Relaxed surfaces of Sc4Pt3Cu (Pm)

Miller indices refer to the conventional cell with roughly a = 5.3 Å, b = 4.4 Å, c = 6.4 Å, beta = 90.4°. A slab's termination, or an adsorbate's site, needn't be the most stable one. Unless it was free, the lattice is the bulk crystal's, which may come from another functional.

A (012) slab with H added as an adsorbate (3 Cu, 1 H, 9 Pt and 12 Sc atoms), relaxed in RPBE with the first 12 atoms held:
25
Lattice="5.3174 0 0 -0.0296 11.0104 0 0 0 21.1096" pbc="T T F"
Pt 2.6 3.034 6.403
Pt 1.569 8.431 6.41
Sc 1.592 0.316 6.494
Sc 2.589 5.813 6.496
Sc 0.02 3.511 6.977
Sc 4.163 9.088 7.043
Pt 4.361 0.894 7.13
Cu 5.235 6.431 7.14
Pt 1.486 4.957 8.824
Pt 2.552 10.524 8.909
Sc 2.634 2.342 9.012
Sc 1.539 7.849 9.014
Sc 0.011 0.026 9.564
Sc 4.123 5.545 9.621
Cu 5.281 2.905 9.715
Pt 4.275 8.389 9.712
Pt 1.547 1.468 11.423
Pt 2.537 6.982 11.541
Sc 1.485 4.333 11.6
Sc 2.646 9.79 11.557
Sc 4.188 2.12 12.113
Sc 5.286 7.535 12.084
Pt 4.212 4.895 12.306
Cu 5.279 10.469 12.287
H 5.186 3.805 13.226

A (012) slab with OH added as an adsorbate (3 Cu, 1 H, 1 O, 9 Pt and 12 Sc atoms), relaxed in RPBE with the first 12 atoms held:
26
Lattice="5.3174 0 0 -0.0296 11.0104 0 0 0 21.1096" pbc="T T F"
Pt 2.6 3.034 6.403
Pt 1.569 8.431 6.41
Sc 1.592 0.316 6.494
Sc 2.589 5.813 6.496
Sc 0.02 3.511 6.977
Sc 4.163 9.088 7.043
Pt 4.361 0.894 7.13
Cu 5.235 6.431 7.14
Pt 1.486 4.957 8.824
Pt 2.552 10.524 8.909
Sc 2.634 2.342 9.012
Sc 1.539 7.849 9.014
Sc 5.307 0.047 9.547
Sc 4.141 5.576 9.569
Cu 5.259 2.939 9.748
Pt 4.313 8.45 9.842
Pt 1.509 1.447 11.42
Pt 2.604 6.875 11.454
Sc 1.539 4.283 11.557
Sc 2.485 9.778 11.661
Sc 4.131 2.013 12.083
Pt 4.295 4.765 12.154
Sc 0.069 7.437 12.173
Cu 5.09 10.503 12.243
O 1.061 9.017 13.226
H 1.143 9.232 14.169

A (012) slab with OH added as an adsorbate (3 Cu, 1 H, 1 O, 9 Pt and 12 Sc atoms), relaxed in RPBE with the first 12 atoms held:
26
Lattice="5.3174 0 0 -0.0296 11.0104 0 0 0 21.1096" pbc="T T F"
Cu -0.028 10.452 6.301
Pt 4.243 4.846 6.416
Sc 4.166 2.092 6.474
Sc 5.265 7.539 6.475
Sc 1.516 4.339 7.036
Pt 2.508 7.042 7.028
Sc 2.657 9.823 7.041
Pt 1.533 1.469 7.159
Cu 5.282 2.908 8.824
Pt 4.285 8.381 8.868
Sc 0.007 0 9.037
Sc 4.146 5.552 8.973
Sc 2.669 2.248 9.483
Sc 1.53 7.802 9.523
Pt 2.61 10.506 9.704
Pt 1.461 4.934 9.801
Pt 3.816 3.975 11.225
Pt 4.573 1.112 11.435
Cu 5.236 6.444 11.429
Sc 4.251 9.188 11.553
Sc 1.721 0.246 12.052
Sc 0.938 3.482 12.096
Pt 1.604 8.54 12.117
Sc 2.604 6.056 12.365
O 1.544 4.767 13.667
H 0.829 5.199 14.165

A (012) slab with OH added as an adsorbate (3 Cu, 1 H, 1 O, 9 Pt and 12 Sc atoms), relaxed in RPBE with the first 12 atoms held:
26
Lattice="5.3174 0 0 -0.0296 11.0104 0 0 0 21.1096" pbc="T T F"
Pt 2.6 3.034 6.403
Pt 1.569 8.431 6.41
Sc 1.592 0.316 6.494
Sc 2.589 5.813 6.496
Sc 0.02 3.511 6.977
Sc 4.163 9.088 7.043
Pt 4.361 0.894 7.13
Cu 5.235 6.431 7.14
Pt 1.486 4.957 8.824
Pt 2.552 10.524 8.909
Sc 2.634 2.342 9.012
Sc 1.539 7.849 9.014
Sc 0.029 0.003 9.588
Sc 4.121 5.537 9.592
Cu 5.297 2.887 9.697
Pt 4.25 8.37 9.74
Pt 1.571 1.464 11.46
Pt 2.384 6.966 11.494
Sc 1.478 4.301 11.555
Sc 2.755 9.779 11.651
Sc 4.158 2.135 12.051
Pt 4.198 4.854 12.172
Sc 5.139 7.515 12.17
Cu 0.113 10.6 12.414
O 4.203 9.125 13.267
H 3.977 9.196 14.209

A (010) slab with Cu2Sc2 beyond the crystal's formula (5 Cu, 9 Pt and 14 Sc atoms), relaxed in r2SCAN:
28
Lattice="5.2306 0 0 -0.0372 6.4232 0 0 0 28.0284" pbc="T T F"
Cu 2.523 5.653 7.527
Sc 5.218 0.112 7.604
Pt 1.572 2.251 7.64
Sc 4.135 3.27 7.583
Pt 4.169 5.049 9.529
Sc 1.492 4.105 9.639
Sc 2.594 0.931 9.696
Cu 5.14 1.863 9.68
Pt 1.434 2.298 11.836
Sc 4.055 3.278 11.83
Pt 2.508 5.574 11.812
Sc -0.033 6.405 11.808
Sc 2.578 0.898 14.014
Cu 5.179 1.831 14.014
Sc 1.498 4.109 14.014
Pt 4.209 5.027 14.014
Pt 1.434 2.298 16.193
Sc 4.055 3.278 16.198
Pt 2.508 5.574 16.216
Sc -0.033 6.405 16.221
Sc 2.594 0.931 18.332
Cu 5.14 1.863 18.348
Sc 1.492 4.105 18.389
Pt 4.169 5.049 18.5
Sc 5.218 0.112 20.424
Pt 1.572 2.251 20.388
Sc 4.135 3.27 20.445
Cu 2.523 5.653 20.501

A (010) slab with Cu2Pt2Sc4 beyond the crystal's formula (6 Cu, 14 Pt and 20 Sc atoms), relaxed in r2SCAN:
40
Lattice="8.2601 0 0 1.6828 8.1348 0 0 0 23.6523" pbc="T T F"
Sc 0.115 0.026 7.515
Cu 6.07 1.668 7.51
Pt 2.6 5.626 7.514
Pt 2.768 0.287 7.643
Sc 1.825 2.956 7.594
Sc 4.958 4.198 7.612
Pt 7.617 4.228 7.626
Sc 6.819 7.004 7.603
Pt 8.28 8.097 9.494
Sc 9.115 5.499 9.597
Cu 1.364 1.209 9.671
Sc 4.145 1.382 9.664
Sc 7.331 2.66 9.721
Pt 3.284 3.883 9.652
Cu 6.345 5.319 9.676
Sc 3.981 6.672 9.653
Pt 2.672 0.297 11.826
Pt 5.953 1.515 11.826
Sc 1.796 2.953 11.826
Sc 4.974 4.032 11.826
Pt 7.687 4.457 11.826
Pt 2.581 5.587 11.826
Sc 6.776 7.052 11.826
Sc 9.917 8.085 11.826
Sc 7.331 2.66 13.931
Cu 1.364 1.209 13.981
Sc 4.145 1.382 13.988
Pt 3.284 3.883 14
Cu 6.345 5.319 13.976
Sc 3.981 6.672 13.999
Sc 9.115 5.499 14.055
Pt 8.28 8.097 14.159
Pt 2.768 0.287 16.009
Sc 4.958 4.198 16.04
Pt 7.617 4.228 16.026
Sc 6.819 7.004 16.049
Sc 0.115 0.026 16.137
Cu 6.07 1.668 16.142
Sc 1.825 2.956 16.059
Pt 2.6 5.626 16.139

A (010) slab with Cu4Sc4 beyond the crystal's formula (8 Cu, 12 Pt and 20 Sc atoms), relaxed in r2SCAN:
40
Lattice="6.4233 0 0 0.0605 10.461 0 0 0 23.6523" pbc="T T F"
Cu 2.203 0.191 7.526
Cu 4.71 1.032 7.513
Cu 1.566 5.284 7.517
Pt 5.357 6.126 7.515
Sc 0.881 2.59 7.611
Sc 4.063 3.816 7.562
Sc 0.99 7.934 7.636
Sc 4.233 8.775 7.646
Pt 5.531 2.678 9.493
Sc 0.063 0.058 9.604
Pt 2.308 3.751 9.591
Sc 3.367 6.329 9.589
Pt 2.411 8.957 9.625
Sc 0.04 5.235 9.744
Pt 5.701 7.999 9.672
Sc 3.279 1.154 9.751
Cu 1.805 0.001 11.826
Pt 5.12 1.05 11.826
Sc 0.945 2.661 11.826
Sc 4.166 3.688 11.826
Cu 2.005 5.248 11.826
Pt 4.994 6.266 11.826
Sc 1.032 7.846 11.826
Sc 4.224 8.978 11.826
Sc 3.279 1.154 13.902
Sc 0.04 5.235 13.908
Sc 0.063 0.058 14.048
Pt 5.701 7.999 13.98
Pt 2.411 8.957 14.027
Pt 2.308 3.751 14.061
Sc 3.367 6.329 14.064
Pt 5.531 2.678 14.159
Sc 0.881 2.59 16.041
Sc 0.99 7.934 16.016
Sc 4.233 8.775 16.006
Cu 2.203 0.191 16.126
Cu 4.71 1.032 16.139
Sc 4.063 3.816 16.09
Cu 1.566 5.284 16.135
Pt 5.357 6.126 16.138

A (010) slab with Sc2 beyond the crystal's formula (3 Cu, 9 Pt and 14 Sc atoms), relaxed in r2SCAN:
26
Lattice="5.2306 0 0 -0.0372 6.4232 0 0 0 28.0284" pbc="T T F"
Sc 0.107 0.091 7.617
Sc 4.071 3.236 7.645
Pt 1.491 2.333 7.67
Pt 4.155 5.11 9.466
Sc 2.621 0.938 9.699
Cu 5.151 1.801 9.69
Sc 1.485 4.112 9.683
Pt 1.438 2.301 11.831
Sc 4.058 3.283 11.819
Pt 2.521 5.582 11.798
Sc -0.023 6.41 11.822
Sc 2.593 0.909 14.014
Cu 5.187 1.845 14.014
Sc 1.501 4.12 14.014
Pt 4.204 5.024 14.014
Pt 1.438 2.301 16.197
Sc 4.058 3.283 16.209
Pt 2.521 5.582 16.23
Sc -0.023 6.41 16.207
Sc 2.621 0.938 18.329
Cu 5.151 1.801 18.339
Sc 1.485 4.112 18.346
Pt 4.155 5.11 18.563
Sc 0.107 0.091 20.412
Pt 1.491 2.333 20.358
Sc 4.071 3.236 20.383

A (010) slab with CuPtSc2 beyond the crystal's formula (4 Cu, 10 Pt and 14 Sc atoms), relaxed in r2SCAN:
28
Lattice="5.2306 0 0 -0.0372 6.4232 0 0 0 28.0284" pbc="T T F"
Cu 5.146 1.704 7.526
Pt 4.321 5.196 7.506
Sc 1.543 4.113 7.569
Sc 2.574 0.83 7.655
Pt 1.48 2.328 9.589
Sc 4.097 3.324 9.566
Sc 5.191 0.022 9.69
Pt 2.425 5.544 9.662
Sc 2.599 0.947 11.805
Cu 5.197 1.922 11.806
Pt 4.182 4.996 11.83
Sc 1.502 4.136 11.868
Sc 5.21 0.029 14.014
Pt 1.462 2.279 14.014
Sc 4.08 3.293 14.014
Pt 2.488 5.661 14.014
Sc 2.599 0.947 16.223
Cu 5.197 1.922 16.222
Sc 1.502 4.136 16.161
Pt 4.182 4.996 16.199
Sc 5.191 0.022 18.338
Pt 1.48 2.328 18.439
Pt 2.425 5.544 18.366
Sc 4.097 3.324 18.462
Sc 2.574 0.83 20.373
Cu 5.146 1.704 20.502
Sc 1.543 4.113 20.459
Pt 4.321 5.196 20.522

A (010) slab with Sc4 beyond the crystal's formula (6 Cu, 18 Pt and 28 Sc atoms), relaxed in r2SCAN:
52
Lattice="6.4233 0 0 0.0605 10.461 0 0 0 28.0284" pbc="T T F"
Cu 1.578 5.263 7.511
Pt 5.266 6.183 7.51
Sc 4.1 3.87 7.608
Sc 4.209 8.75 7.62
Sc 0.896 2.63 7.652
Sc 0.946 7.853 7.748
Pt 5.54 2.605 9.464
Pt 2.32 3.714 9.574
Sc 3.323 6.358 9.617
Pt 2.444 9.052 9.553
Sc 0.07 0.03 9.739
Sc 3.3 1.147 9.691
Sc 6.44 5.207 9.699
Pt 5.609 8.024 9.682
Cu 1.895 0.027 11.829
Pt 5.03 1.027 11.813
Sc 0.946 2.63 11.807
Sc 4.149 3.69 11.838
Cu 1.929 5.236 11.804
Pt 5.057 6.236 11.822
Sc 1.002 7.856 11.805
Sc 4.191 8.948 11.872
Sc 0.03 0.018 14.014
Sc 3.298 1.135 14.014
Pt 5.651 2.7 14.014
Pt 2.321 3.755 14.014
Sc 0.055 5.229 14.014
Sc 3.341 6.352 14.014
Pt 5.715 7.929 14.014
Pt 2.335 8.979 14.014
Cu 1.895 0.027 16.2
Pt 5.03 1.027 16.216
Sc 0.946 2.63 16.222
Sc 4.149 3.69 16.19
Cu 1.929 5.236 16.224
Pt 5.057 6.236 16.206
Sc 1.002 7.856 16.223
Sc 4.191 8.948 16.156
Sc 0.07 0.03 18.289
Sc 3.3 1.147 18.337
Sc 6.44 5.207 18.329
Pt 5.609 8.024 18.347
Sc 3.323 6.358 18.412
Pt 2.32 3.714 18.455
Pt 2.444 9.052 18.475
Pt 5.54 2.605 18.564
Sc 0.946 7.853 20.28
Sc 0.896 2.63 20.377
Sc 4.1 3.87 20.42
Sc 4.209 8.75 20.409
Cu 1.578 5.263 20.517
Pt 5.266 6.183 20.518

A (010) slab with Pt2Sc4 beyond the crystal's formula (4 Cu, 14 Pt and 20 Sc atoms), relaxed in r2SCAN:
38
Lattice="5.2306 0 0 -0.0743 12.8464 0 0 0 23.6523" pbc="T T F"
Pt 4.215 4.901 7.513
Pt 4.34 11.799 7.543
Cu 5.05 1.744 7.555
Sc 1.519 4.076 7.6
Sc 2.714 7.235 7.642
Sc 1.481 10.593 7.648
Sc 2.464 0.833 7.655
Pt 1.453 8.688 9.502
Sc 4.094 9.733 9.531
Pt 1.454 2.33 9.633
Sc 4.063 3.312 9.641
Pt 2.447 5.62 9.643
Sc 5.179 6.439 9.631
Pt 2.401 11.985 9.694
Sc 5.179 0.036 9.789
Sc 2.583 0.947 11.826
Cu 5.181 1.989 11.826
Sc 1.516 4.173 11.826
Pt 4.191 5.056 11.826
Sc 2.575 7.385 11.826
Cu 5.172 8.328 11.826
Sc 1.449 10.505 11.826
Pt 4.111 11.254 11.826
Sc 5.179 0.036 13.863
Pt 1.454 2.33 14.019
Sc 4.063 3.312 14.011
Pt 2.447 5.62 14.01
Sc 5.179 6.439 14.021
Pt 2.401 11.985 13.958
Pt 1.453 8.688 14.15
Sc 4.094 9.733 14.121
Sc 2.464 0.833 15.997
Sc 2.714 7.235 16.01
Sc 1.481 10.593 16.004
Cu 5.05 1.744 16.098
Sc 1.519 4.076 16.052
Pt 4.215 4.901 16.139
Pt 4.34 11.799 16.109

A (010) slab with Pt2Sc2 beyond the crystal's formula (3 Cu, 11 Pt and 14 Sc atoms), relaxed in r2SCAN:
28
Lattice="5.2306 0 0 -0.0372 6.4232 0 0 0 28.0284" pbc="T T F"
Sc 5.19 0.073 7.517
Pt 2.465 5.564 7.506
Pt 1.47 2.318 7.632
Sc 4.078 3.321 7.633
Sc 2.578 0.886 9.615
Sc 1.523 4.125 9.643
Pt 4.283 5.093 9.639
Cu 5.148 1.805 9.668
Pt 1.458 2.284 11.821
Sc 4.072 3.272 11.785
Pt 2.536 5.601 11.832
Sc -0.007 6.415 11.862
Sc 2.603 0.918 14.014
Cu 5.191 1.905 14.014
Sc 1.53 4.112 14.014
Pt 4.227 4.964 14.014
Pt 1.458 2.284 16.207
Sc 4.072 3.272 16.244
Pt 2.536 5.601 16.196
Sc -0.007 6.415 16.167
Sc 2.578 0.886 18.413
Cu 5.148 1.805 18.36
Sc 1.523 4.125 18.386
Pt 4.283 5.093 18.389
Pt 1.47 2.318 20.397
Sc 4.078 3.321 20.395
Sc 5.19 0.073 20.511
Pt 2.465 5.564 20.522

A (010) slab with Pt6Sc12 beyond the crystal's formula (4 Cu, 18 Pt and 28 Sc atoms), relaxed in r2SCAN:
50
Lattice="6.4233 0 0 0.0605 10.461 0 0 0 28.0284" pbc="T T F"
Sc 0.629 3.728 7.424
Pt 5.271 5.995 7.587
Sc 1.068 7.377 7.748
Sc 4.232 8.669 7.687
Sc 3.982 3.796 7.764
Pt 5.657 2.6 9.382
Pt 2.377 8.998 9.52
Sc 0.106 0.05 9.565
Pt 2.178 3.761 9.592
Pt 5.732 7.982 9.642
Sc 3.301 1.156 9.675
Sc 3.332 6.331 9.722
Sc 6.391 5.238 9.932
Pt 5.087 1.022 11.743
Cu 1.856 0.025 11.771
Sc 0.935 2.6 11.83
Sc 4.128 3.636 11.814
Sc 4.196 9.001 11.788
Cu 1.953 5.244 11.871
Pt 4.966 6.268 11.878
Sc 0.979 7.897 11.855
Sc 0.018 0.022 14.014
Sc 3.323 1.127 14.014
Pt 5.619 2.688 14.014
Pt 2.32 3.713 14.014
Sc 6.448 5.222 14.014
Sc 3.279 6.393 14.014
Pt 5.634 7.971 14.014
Pt 2.369 9.049 14.014
Sc 0.935 2.6 16.198
Sc 4.128 3.636 16.214
Cu 1.953 5.244 16.157
Pt 4.966 6.268 16.15
Sc 0.979 7.897 16.173
Sc 4.196 9.001 16.241
Cu 1.856 0.025 16.257
Pt 5.087 1.022 16.286
Sc 6.391 5.238 18.096
Sc 3.332 6.331 18.307
Sc 3.301 1.156 18.353
Pt 2.178 3.761 18.437
Pt 5.732 7.982 18.387
Sc 0.106 0.05 18.463
Pt 2.377 8.998 18.509
Pt 5.657 2.6 18.646
Sc 3.982 3.796 20.264
Sc 1.068 7.377 20.28
Sc 4.232 8.669 20.341
Pt 5.271 5.995 20.442
Sc 0.629 3.728 20.605

A (010) slab with Pt4Sc4 beyond the crystal's formula (4 Cu, 16 Pt and 20 Sc atoms), relaxed in r2SCAN:
40
Lattice="8.2601 0 0 1.6828 8.1348 0 0 0 23.6523" pbc="T T F"
Cu 1.45 1.365 7.51
Pt 3.103 3.8 7.51
Pt 6.367 5.374 7.508
Pt 8.338 8.046 7.493
Sc 4.186 1.346 7.612
Sc 7.261 2.658 7.62
Sc 9.096 5.435 7.609
Sc 4.001 6.586 7.557
Sc 8.252 0.058 9.612
Pt 2.713 0.256 9.588
Pt 5.875 1.634 9.645
Sc 4.982 4.14 9.559
Pt 2.605 5.702 9.627
Sc 6.835 7.017 9.595
Sc 1.88 2.96 9.703
Pt 7.771 4.301 9.733
Cu 1.438 1.122 11.826
Sc 4.154 1.428 11.826
Sc 7.333 2.62 11.826
Pt 3.331 4.021 11.826
Cu 6.412 5.278 11.826
Sc 9.155 5.526 11.826
Sc 4.077 6.709 11.826
Pt 8.214 8.056 11.826
Sc 1.88 2.96 13.949
Pt 7.771 4.301 13.919
Sc 8.252 0.058 14.041
Pt 5.875 1.634 14.007
Pt 2.605 5.702 14.025
Pt 2.713 0.256 14.065
Sc 4.982 4.14 14.093
Sc 6.835 7.017 14.058
Sc 4.186 1.346 16.04
Sc 7.261 2.658 16.032
Sc 9.096 5.435 16.043
Cu 1.45 1.365 16.142
Pt 3.103 3.8 16.142
Pt 6.367 5.374 16.144
Sc 4.001 6.586 16.095
Pt 8.338 8.046 16.159

A (010) slab with Cu4Pt2Sc6 beyond the crystal's formula (6 Cu, 8 Pt and 14 Sc atoms), relaxed in r2SCAN:
28
Lattice="5.2306 0 0 -0.0372 6.4232 0 0 0 28.0284" pbc="T T F"
Cu 5.084 1.911 7.543
Cu 4.189 4.983 7.528
Sc 2.573 0.904 7.615
Sc 1.518 4.068 7.639
Pt 2.524 5.573 9.545
Sc 5.221 0.038 9.634
Pt 1.498 2.297 9.631
Sc 4.095 3.28 9.678
Sc 2.613 0.937 11.835
Cu -0.007 1.864 11.831
Sc 1.512 4.148 11.828
Pt 4.202 5.051 11.811
Sc 0.009 0.023 14.014
Pt 1.474 2.314 14.014
Sc 4.092 3.308 14.014
Pt 2.501 5.618 14.014
Sc 2.613 0.937 16.193
Cu -0.007 1.864 16.197
Sc 1.512 4.148 16.201
Pt 4.202 5.051 16.217
Sc 4.095 3.28 18.35
Sc 5.221 0.038 18.394
Pt 1.498 2.297 18.397
Pt 2.524 5.573 18.484
Sc 2.573 0.904 20.414
Sc 1.518 4.068 20.39
Cu 5.084 1.911 20.486
Cu 4.189 4.983 20.5

A (010) slab with Pt4Sc6 beyond the crystal's formula (2 Cu, 10 Pt and 14 Sc atoms), relaxed in r2SCAN:
26
Lattice="5.2306 0 0 -0.0372 6.4232 0 0 0 28.0284" pbc="T T F"
Pt 4.199 5.012 7.531
Sc 1.49 4.139 7.645
Sc 2.703 0.864 7.686
Pt 1.46 2.284 9.549
Sc 4.087 3.312 9.616
Sc 5.205 0.018 9.664
Pt 2.43 5.605 9.672
Sc 2.608 0.939 11.826
Cu 5.207 1.888 11.804
Pt 4.184 5.002 11.817
Sc 1.497 4.126 11.858
Sc 5.222 0.011 14.014
Pt 1.458 2.28 14.014
Sc 4.081 3.284 14.014
Pt 2.494 5.635 14.014
Sc 2.608 0.939 16.202
Cu 5.207 1.888 16.225
Sc 1.497 4.126 16.17
Pt 4.184 5.002 16.211
Sc 5.205 0.018 18.364
Sc 4.087 3.312 18.413
Pt 2.43 5.605 18.357
Pt 1.46 2.284 18.479
Sc 2.703 0.864 20.342
Sc 1.49 4.139 20.383
Pt 4.199 5.012 20.497

A (010) slab with Pt2Sc8 beyond the crystal's formula (4 Cu, 14 Pt and 24 Sc atoms), relaxed in r2SCAN:
42
Lattice="6.4233 0 0 0.0605 10.461 0 0 0 28.0284" pbc="T T F"
Sc 1.033 2.554 7.777
Sc 4.173 3.737 7.809
Pt 5.644 2.557 9.507
Pt 2.35 3.854 9.583
Sc 0.056 5.221 9.71
Sc 3.309 6.436 9.716
Sc 0.082 10.385 9.696
Sc 3.258 1.125 9.8
Pt 2.329 8.961 9.831
Pt 5.086 6.33 11.695
Pt 5.106 0.93 11.783
Sc 0.944 2.657 11.846
Sc 4.193 3.714 11.804
Cu 1.91 5.28 11.815
Cu 1.716 0.064 11.876
Sc 0.965 7.834 11.861
Sc 4.084 8.943 11.88
Sc 3.292 1.156 14.014
Pt 5.606 2.691 14.014
Pt 2.379 3.798 14.014
Sc 0.062 5.221 14.014
Sc 3.324 6.373 14.014
Pt 5.613 7.882 14.014
Pt 2.303 9.001 14.014
Sc 6.432 10.437 14.014
Sc 4.084 8.943 16.148
Cu 1.716 0.064 16.152
Pt 5.106 0.93 16.245
Sc 0.944 2.657 16.183
Sc 4.193 3.714 16.224
Cu 1.91 5.28 16.213
Sc 0.965 7.834 16.167
Pt 5.086 6.33 16.334
Sc 3.258 1.125 18.228
Pt 2.329 8.961 18.198
Sc 0.056 5.221 18.318
Sc 3.309 6.436 18.312
Sc 0.082 10.385 18.332
Pt 2.35 3.854 18.445
Pt 5.644 2.557 18.521
Sc 4.173 3.737 20.219
Sc 1.033 2.554 20.252

A (010) slab with Pt6Sc6 beyond the crystal's formula (2 Cu, 12 Pt and 14 Sc atoms), relaxed in r2SCAN:
28
Lattice="5.2306 0 0 -0.0372 6.4232 0 0 0 28.0284" pbc="T T F"
Pt 5.081 1.883 7.499
Pt 4.211 5.002 7.487
Sc 2.577 0.871 7.572
Sc 1.523 4.064 7.602
Sc 5.188 0.058 9.559
Sc 4.12 3.297 9.602
Pt 2.433 5.59 9.635
Pt 1.589 2.301 9.714
Sc 2.619 0.933 11.842
Cu -0.011 1.865 11.821
Sc 1.504 4.141 11.827
Pt 4.2 5.052 11.808
Sc 5.228 0.017 14.014
Pt 1.467 2.312 14.014
Sc 4.093 3.307 14.014
Pt 2.494 5.613 14.014
Sc 2.619 0.933 16.186
Cu -0.011 1.865 16.207
Sc 1.504 4.141 16.201
Pt 4.2 5.052 16.221
Pt 1.589 2.301 18.314
Sc 4.12 3.297 18.427
Pt 2.433 5.59 18.393
Sc 5.188 0.058 18.469
Sc 1.523 4.064 20.427
Sc 2.577 0.871 20.456
Pt 5.081 1.883 20.529
Pt 4.211 5.002 20.542

A (010) slab with Pt2Sc6 beyond the crystal's formula (2 Cu, 8 Pt and 14 Sc atoms), relaxed in r2SCAN:
24
Lattice="5.2306 0 0 -0.0372 6.4232 0 0 0 28.0284" pbc="T T F"
Sc 2.705 0.971 7.738
Sc 1.358 4.104 7.731
Pt 1.406 2.312 9.55
Pt 2.588 5.556 9.458
Sc 0.037 0.013 9.729
Sc 4.033 3.267 9.753
Sc 2.599 0.92 11.816
Cu 5.211 1.852 11.834
Sc 1.5 4.131 11.835
Pt 4.189 5.045 11.808
Sc 0.004 0.016 14.014
Pt 1.464 2.3 14.014
Sc 4.08 3.296 14.014
Pt 2.502 5.622 14.014
Sc 2.599 0.92 16.212
Cu 5.211 1.852 16.194
Sc 1.5 4.131 16.194
Pt 4.189 5.045 16.22
Sc 0.037 0.013 18.3
Sc 4.033 3.267 18.275
Pt 1.406 2.312 18.478
Pt 2.588 5.556 18.57
Sc 2.705 0.971 20.29
Sc 1.358 4.104 20.298

A (012) slab with CO added as an adsorbate (1 C, 8 Cu, 1 O, 24 Pt and 32 Sc atoms), relaxed in r2SCAN with the first 32 atoms held:
66
Lattice="10.4612 0 0 -0.0372 10.8563 0 0 0 23.6238" pbc="T T F"
Pt 4.161 1.241 6.425
Pt 9.392 1.241 6.425
Sc 5.144 3.903 6.448
Sc 10.375 3.903 6.448
Cu 5.204 6.762 6.355
Cu 10.435 6.762 6.355
Sc 4.076 9.375 6.445
Sc 9.307 9.375 6.445
Sc 1.485 0.741 7.022
Sc 6.715 0.741 7.022
Sc 2.613 6.156 7.027
Sc 7.844 6.156 7.027
Pt 2.431 3.401 7.061
Pt 7.662 3.401 7.061
Pt 1.481 8.766 7.172
Pt 6.712 8.766 7.172
Pt 4.211 4.734 8.839
Pt 9.441 4.734 8.839
Cu 5.162 10.199 8.789
Cu 10.392 10.199 8.789
Sc 4.076 1.945 8.942
Sc 9.306 1.945 8.942
Sc 5.192 7.333 8.997
Sc 10.422 7.333 8.997
Sc 1.51 4.205 9.561
Sc 6.741 4.205 9.561
Sc 2.56 9.638 9.554
Sc 7.79 9.638 9.554
Pt 1.458 1.355 9.746
Pt 6.689 1.355 9.746
Pt 2.495 6.848 9.657
Pt 7.726 6.848 9.657
Cu -0.008 2.904 11.389
Pt 9.451 8.296 11.42
Cu 5.228 2.863 11.467
Sc 4.074 5.435 11.498
Pt 4.188 8.224 11.524
Sc 0.027 0.025 11.611
Sc 5.233 0.006 11.606
Sc 9.291 5.506 11.609
Sc 7.881 2.333 12.062
Sc 6.766 7.757 12.082
Sc 2.611 2.331 12.156
Sc 1.516 7.723 12.167
Pt 7.747 10.414 12.234
Pt 2.523 10.402 12.262
Pt 1.418 4.896 12.382
Pt 6.675 4.916 12.367
Cu 4.93 6.64 13.703
Pt 9.552 0.906 13.989
Pt 4.327 0.963 13.989
Cu 10.338 6.36 14.044
Sc 9.32 8.996 14.092
Sc 0.022 3.472 14.189
Sc 4.06 9.086 14.162
Sc 5.215 3.583 14.347
Pt 7.848 3.075 14.514
Sc 6.838 0.428 14.642
Pt 6.769 8.482 14.621
Sc 1.574 0.336 14.676
Pt 2.507 2.936 14.732
Pt 1.472 8.373 14.712
Sc 2.612 5.748 14.784
Sc 7.397 5.83 14.86
C 4.651 5.593 15.326
O 5.754 5.09 15.884

A (012) slab with CO added as an adsorbate (1 C, 8 Cu, 1 O, 24 Pt and 32 Sc atoms), relaxed in r2SCAN with the first 32 atoms held:
66
Lattice="10.4612 0 0 -0.0372 10.8563 0 0 0 23.6238" pbc="T T F"
Pt 2.559 2.989 6.417
Pt 7.79 2.989 6.417
Pt 1.525 8.31 6.411
Pt 6.756 8.31 6.411
Sc 1.596 0.305 6.461
Sc 6.826 0.305 6.461
Sc 2.523 5.735 6.471
Sc 7.754 5.735 6.471
Sc 0.015 3.468 6.974
Sc 5.245 3.468 6.974
Sc 4.084 8.958 7.028
Sc 9.314 8.958 7.028
Pt 4.313 0.884 7.139
Pt 9.544 0.884 7.139
Cu 5.125 6.348 7.169
Cu 10.356 6.348 7.169
Pt 1.458 4.883 8.789
Pt 6.689 4.883 8.789
Pt 2.495 10.376 8.877
Pt 7.726 10.376 8.877
Sc 2.597 2.31 8.981
Sc 7.827 2.31 8.981
Sc 1.51 7.733 8.974
Sc 6.741 7.733 8.974
Sc 5.229 0.005 9.538
Sc 10.46 0.005 9.538
Sc 4.076 5.473 9.593
Sc 9.306 5.473 9.593
Cu 5.199 2.871 9.746
Cu 10.429 2.871 9.746
Pt 4.211 8.262 9.695
Pt 9.441 8.262 9.695
Pt 1.457 1.345 11.443
Pt 6.728 1.321 11.395
Sc 1.494 4.24 11.507
Pt 2.528 6.84 11.522
Pt 7.749 6.808 11.485
Sc 2.584 9.624 11.583
Sc 7.823 9.614 11.58
Sc 6.73 4.147 11.673
Sc 4.102 1.891 12.114
Sc -0.023 7.323 12.123
Sc 5.213 7.297 12.108
Sc 9.337 1.941 12.242
Pt 4.181 4.669 12.303
Pt 9.437 4.711 12.339
Cu 10.409 10.129 12.257
Cu 5.193 10.154 12.287
Pt 2.25 3.052 13.772
Pt 6.751 8.756 13.936
Pt 1.495 8.723 13.959
Sc 1.431 0.572 14.15
Sc 6.722 0.748 14.107
Sc 7.863 6.14 14.123
Pt 7.605 3.442 14.173
Sc 2.655 6.198 14.23
Pt 4.172 1.148 14.649
Cu 5.266 6.796 14.711
Sc 4.121 9.342 14.676
Sc 9.298 9.381 14.665
Pt 9.338 1.253 14.761
Sc 4.844 3.871 14.812
Sc -0.009 3.985 14.838
Cu 10.433 6.799 14.801
C 2.095 4.289 15.397
O 3.236 4.783 15.867
